Relaxed structures: F-43m SiC(110) on R-3c Cr2O3(01-12)

6 cells of SiC(110) on 3 of Cr2O3(01-12), with [1-1-2] along [01-1-1]; the film is strained by +0.7% and −1.6% in the plane and +0.2% along its normal. The learned potential PET-MAD placed the film on the substrate, for up to three pairs of terminations. DFT then relaxed up to 6 Å on each side of the interface, with the rest of the substrate held and the rest of the film rigid, and the same atoms of each slab alone.

The strained slab of F-43m SiC(110) alone (72 C and 72 Si atoms), relaxed in r2SCAN+rVV10:
144
Lattice="0 5.364 0 -14.8291 0 0 0 0 30.24" pbc="T T F"
C -14.525 0.167 6.651
C -7.111 0.167 6.652
C -9.582 1.955 6.652
C -2.168 1.955 6.651
C -12.054 3.743 6.652
C -4.639 3.743 6.651
Si -7.846 1.759 6.886
Si -0.432 1.759 6.886
Si -10.318 3.547 6.886
Si -2.903 3.547 6.885
Si -12.789 5.335 6.886
Si -5.375 5.335 6.886
Si -10.2 1.037 8.133
Si -2.785 1.037 8.133
Si -12.671 2.825 8.133
Si -5.257 2.825 8.133
Si -7.728 4.613 8.133
Si -0.314 4.614 8.133
C -12.051 1.058 8.175
C -4.636 1.058 8.176
C -14.523 2.846 8.175
C -7.108 2.846 8.176
C -9.579 4.634 8.176
C -2.165 4.634 8.175
C -14.54 0.133 9.725
Si -12.675 0.133 9.742
C -7.125 0.133 9.725
Si -5.261 0.132 9.742
C -9.597 1.921 9.725
Si -7.732 1.92 9.742
C -2.182 1.921 9.725
Si -0.318 1.921 9.741
C -12.068 3.709 9.725
Si -10.204 3.709 9.742
C -4.654 3.709 9.725
Si -2.789 3.708 9.742
C -12.062 1.037 11.27
Si -10.198 1.036 11.265
C -4.647 1.037 11.269
Si -2.783 1.036 11.265
C -14.534 2.825 11.269
Si -12.67 2.824 11.265
C -7.119 2.825 11.269
Si -5.255 2.823 11.265
C -9.59 4.613 11.27
Si -7.726 4.611 11.265
C -2.176 4.613 11.27
Si -0.312 4.612 11.264
C -14.536 0.14 12.809
Si -12.671 0.139 12.809
C -7.121 0.14 12.809
Si -5.257 0.139 12.809
C -9.593 1.928 12.809
Si -7.728 1.927 12.809
C -2.178 1.928 12.809
Si -0.314 1.927 12.809
C -12.064 3.716 12.809
Si -10.2 3.715 12.809
C -4.65 3.716 12.809
Si -2.785 3.715 12.809
C -12.064 1.034 14.35
C -4.65 1.034 14.35
C -14.536 2.822 14.35
C -7.121 2.822 14.35
C -9.593 4.61 14.35
C -2.178 4.61 14.35
Si -10.2 1.033 14.35
Si -2.785 1.033 14.35
Si -12.671 2.821 14.35
Si -5.257 2.821 14.35
Si -7.728 4.609 14.35
Si -0.314 4.609 14.35
C -14.536 0.14 15.891
Si -12.671 0.139 15.891
C -7.121 0.14 15.891
Si -5.257 0.139 15.891
C -9.593 1.928 15.891
Si -7.728 1.927 15.891
C -2.178 1.928 15.891
Si -0.314 1.927 15.891
C -12.064 3.716 15.891
Si -10.2 3.715 15.891
C -4.65 3.716 15.891
Si -2.785 3.715 15.891
C -12.064 1.034 17.432
Si -10.2 1.033 17.432
C -4.65 1.034 17.432
Si -2.785 1.033 17.432
C -14.536 2.822 17.432
Si -12.671 2.821 17.432
C -7.121 2.822 17.432
Si -5.257 2.821 17.432
C -9.593 4.61 17.432
Si -7.728 4.609 17.432
C -2.178 4.61 17.432
Si -0.314 4.609 17.432
C -14.534 0.143 18.967
Si -12.67 0.14 18.971
C -7.12 0.143 18.967
Si -5.256 0.14 18.971
C -9.591 1.931 18.967
Si -7.728 1.928 18.971
C -2.177 1.931 18.967
Si -0.313 1.928 18.971
C -12.063 3.719 18.967
Si -10.199 3.716 18.971
C -4.648 3.719 18.967
Si -2.784 3.716 18.971
C -12.068 1.032 20.514
Si -10.203 1.031 20.487
C -4.653 1.032 20.514
Si -2.788 1.031 20.487
C -14.539 2.82 20.514
Si -12.674 2.819 20.487
C -7.125 2.82 20.514
Si -5.26 2.819 20.487
C -9.596 4.608 20.514
Si -7.731 4.607 20.487
C -2.182 4.608 20.514
Si -0.317 4.607 20.487
Si -12.673 0.139 22.096
Si -5.258 0.139 22.096
C -14.523 0.161 22.056
C -7.108 0.161 22.056
C -9.58 1.949 22.056
Si -7.73 1.927 22.096
C -2.165 1.949 22.056
Si -0.315 1.927 22.096
C -12.051 3.737 22.056
Si -10.201 3.715 22.096
C -4.637 3.737 22.056
Si -2.787 3.715 22.096
Si -10.326 0.846 23.331
Si -2.912 0.846 23.331
Si -12.798 2.634 23.331
Si -5.383 2.634 23.331
Si -7.855 4.422 23.331
Si -0.44 4.422 23.331
C -12.047 1.062 23.574
C -4.633 1.062 23.574
C -14.519 2.85 23.574
C -7.104 2.85 23.574
C -9.576 4.638 23.574
C -2.161 4.638 23.574
